Relaxed surfaces of Te9Tl2Ga2In2 (P-4)

Miller indices refer to the conventional cell with roughly a = 8.4 Å, c = 7.1 Å. A slab's termination, or an adsorbate's site, needn't be the most stable one. Unless it was free, the lattice is the bulk crystal's, which may come from another functional.

A (110) slab (8 Ga, 8 In, 36 Te and 8 Tl atoms), relaxed in r2SCAN with the first 14 atoms held:
60
Lattice="11.9498 0 0 0 14.296 0 0 0 26.3498" pbc="T T F"
Te 9.06 0.093 12.243
Te 9.06 7.241 12.243
Te 2.981 3.724 12.288
Te 2.981 10.872 12.288
Te 0 0 13.175
Tl 5.975 1.844 13.175
Tl 5.975 5.304 13.175
Te 0 7.148 13.175
Tl 5.975 8.992 13.175
Tl 5.975 12.452 13.175
Te 2.89 0.093 14.107
Te 8.969 3.724 14.062
Te 2.89 7.241 14.107
Te 8.969 10.872 14.062
Tl 0.069 1.988 7.628
Tl -0.001 12.247 7.609
Te 6.065 7.119 7.701
Te 9.04 0.123 8.102
Te 2.986 3.717 8.073
Te 3.06 10.952 8.083
Te 8.766 7.254 8.181
Ga 9.032 1.783 10.14
Te 6.916 3.379 10.129
In 2.774 9.131 10.137
Te 6.879 10.628 10.144
In 8.985 12.489 10.121
Te 5.173 14.199 10.13
In 3.194 1.863 10.187
Ga 2.832 5.225 10.167
Te 4.911 7.085 10.197
Te 11.059 10.583 10.247
Ga 3.161 12.513 10.224
Te 1.031 14.219 10.25
Te 11.1 3.418 10.322
In 8.986 5.214 10.253
Te 0.865 7.041 10.294
Ga 8.946 9.054 10.257
Te 0.85 10.566 16.028
Ga 3.004 1.906 16.093
Te 0.891 3.435 16.103
Ga 8.789 5.365 16.126
Te 10.919 7.071 16.1
In 2.964 12.362 16.097
Te 11.085 14.189 16.056
In 9.176 1.983 16.213
Te 5.071 3.48 16.205
In 2.964 5.341 16.229
Te 6.777 7.051 16.219
Ga 2.917 8.931 16.21
In 8.756 9.011 16.162
Te 5.034 10.527 16.221
Ga 9.118 12.373 16.183
Te 7.039 14.233 16.153
Te 3.184 0.106 18.169
Te 2.91 7.271 18.248
Te 8.89 3.804 18.267
Te 8.963 10.865 18.277
Te 5.885 14.267 18.648
Tl 0.001 5.099 18.741
Tl 11.88 9.136 18.721

A (110) slab (4 Ga, 4 In, 18 Te and 4 Tl atoms), relaxed in r2SCAN with the first 7 atoms held:
30
Lattice="7.148 0 0 0 11.9498 0 0 0 25.4627" pbc="T T F"
Te 7.055 9.06 12.243
Te 3.424 2.981 12.288
Te 0 0 13.175
Tl 1.844 5.975 13.175
Tl 5.304 5.975 13.175
Te 7.055 2.89 14.107
Te 3.424 8.969 14.062
Tl 1.071 1.459 6.888
Te 0.002 4.454 7.129
Tl 5.081 11.902 7.592
Te 3.565 3.184 8.074
Te 6.916 8.971 8.112
Te 0.127 5.024 9.788
In 1.775 9.053 10.032
Te 0.194 0.934 10.056
Ga 1.921 3.009 10.112
In 5.334 2.919 10.223
Ga 5.301 9.023 10.179
Te 3.653 6.948 10.251
Te 3.679 11.101 10.322
Te 3.638 0.775 15.831
Te 0.029 11.304 15.891
In 5.359 9.144 16.057
Ga 1.778 9.319 16.062
Te 3.702 4.915 16.184
In 1.727 2.942 16.335
Ga 5.408 2.908 16.268
Te 0.213 7.336 16.762
Te 3.492 10.701 17.785
Te 6.973 2.864 18.31

A (100) slab (4 Ga, 4 In, 18 Te and 4 Tl atoms), relaxed in r2SCAN with the first 15 atoms held:
30
Lattice="7.148 0 0 0 8.4498 0 0 0 30.0775" pbc="T T F"
Te 7.055 1.384 11.384
Te 3.724 6.969 11.416
In 1.884 0 12.906
Ga 5.303 0 12.906
Tl 1.844 4.225 12.906
Tl 5.304 4.225 12.906
Te 3.724 1.481 14.395
Te 7.055 7.065 14.428
Te 3.424 5.714 15.65
Te 0.093 2.703 15.746
Te 0 0 17.131
Ga 1.845 4.225 17.131
In 5.264 4.225 17.131
Te 0.093 5.747 18.515
Te 3.424 2.735 18.611
Te 3.376 5.641 7.156
Te 0.113 2.702 7.414
Ga 1.873 4.27 8.749
In 5.242 4.313 8.678
Te 0.06 0.23 8.891
Te 3.467 2.753 10.212
Te 0.09 5.697 10.186
Te 7.069 1.395 19.832
Te 3.721 6.973 19.995
Tl 2.106 4.096 21.217
Tl 5.709 4.593 21.339
Ga 5.342 0.055 21.438
In 1.833 8.437 21.478
Te 3.71 1.589 22.835
Te 7.006 7.192 23.007

A (210) slab (6 Ga, 6 In, 27 Te and 6 Tl atoms), relaxed in r2SCAN with the first 17 atoms held:
45
Lattice="7.148 0 0 0 18.8944 0 0 0 27.8182" pbc="T T F"
Te 3.724 7.659 11.75
Te 0.093 9.356 12.412
Te 7.055 17.563 12.878
Tl 1.844 1.889 12.969
Tl 5.304 1.889 12.969
Ga 1.845 11.337 12.969
In 5.264 11.337 12.969
Te 7.055 5.111 13.061
Te 0.093 13.317 13.527
Te 3.724 15.014 14.189
Te 3.424 4.449 14.758
Te 0 7.558 14.859
In 1.884 17.005 14.859
Ga 5.303 17.005 14.859
Te 3.424 10.667 14.96
Te 3.724 0.101 15.529
Te 0.093 1.798 16.191
Te 3.376 0.55 7.047
Te 0.029 3.756 7.774
Te 0.095 16.89 8.638
In 5.185 18.815 9.013
Te 7.003 6.134 9.126
Ga 1.915 18.801 9.064
Te 0.076 1.877 9.778
Te 3.677 3.663 10.401
Te 3.406 11.965 11.011
In 1.909 5.714 11.14
Te 3.443 18.164 11.092
Ga 5.215 5.647 11.179
Te 0.023 15.4 11.164
Tl 5.681 13.439 16.492
Te 7.066 10.046 16.613
Tl 2.091 13.07 16.604
Ga 1.825 3.691 16.702
In 5.28 3.703 16.716
Te 7.044 16.499 16.768
Te 0.1 5.727 17.345
Te 3.726 7.571 17.855
Ga 5.354 9.551 18.638
Te 3.412 3.154 18.748
In 1.846 9.531 18.661
Te 3.725 11.504 19.295
Tl 2.058 5.833 20.068
Tl 5.553 6.046 20.14
Te 7.033 8.951 20.597

A (120) slab (6 Ga, 6 In, 27 Te and 6 Tl atoms), relaxed in r2SCAN with the first 17 atoms held:
45
Lattice="7.148 0 0 0 18.8944 0 0 0 27.7606" pbc="T T F"
Te 7.055 3.749 11.751
Te 3.424 1.994 12.24
Te 3.724 12.568 12.793
Ga 1.845 0 12.898
In 5.264 0 12.898
Tl 1.844 9.447 12.898
Tl 5.304 9.447 12.898
Te 3.724 6.327 13.003
Te 3.424 16.9 13.556
Te 7.055 15.145 14.045
Te 0.093 0.742 14.817
Te 0 3.779 14.787
Te 0.093 6.816 14.758
In 1.884 13.226 14.787
Ga 5.303 13.226 14.787
Te 7.055 11.307 15.529
Te 3.424 9.552 16.018
Te 0.112 10.496 7.269
Te 7.069 7.798 7.677
Te 3.355 13.3 8.28
Te 3.817 4.984 8.974
In 5.214 11.455 9.132
Ga 1.903 11.364 9.183
Te 3.477 9.354 9.771
Te 7.119 7.566 10.414
In 2.001 5.499 10.97
Ga 5.261 5.607 11.012
Te 0.091 12 11.05
Te 0.101 18.106 11.014
Te 0.084 15.203 11.293
Tl 2.146 16.985 16.469
Te 3.739 1.135 16.748
Ga 1.809 7.582 16.699
In 5.32 7.623 16.698
Te 3.749 14.026 16.76
Tl 5.748 17.333 16.803
Te 3.453 5.529 17.223
Te 7.066 3.677 17.928
In 1.848 1.685 18.748
Te 0.123 8.195 18.652
Ga 5.344 1.732 18.772
Te 7.031 18.762 19.541
Tl 5.209 5.536 19.993
Tl 1.691 5.579 19.986
Te 3.715 2.542 20.673
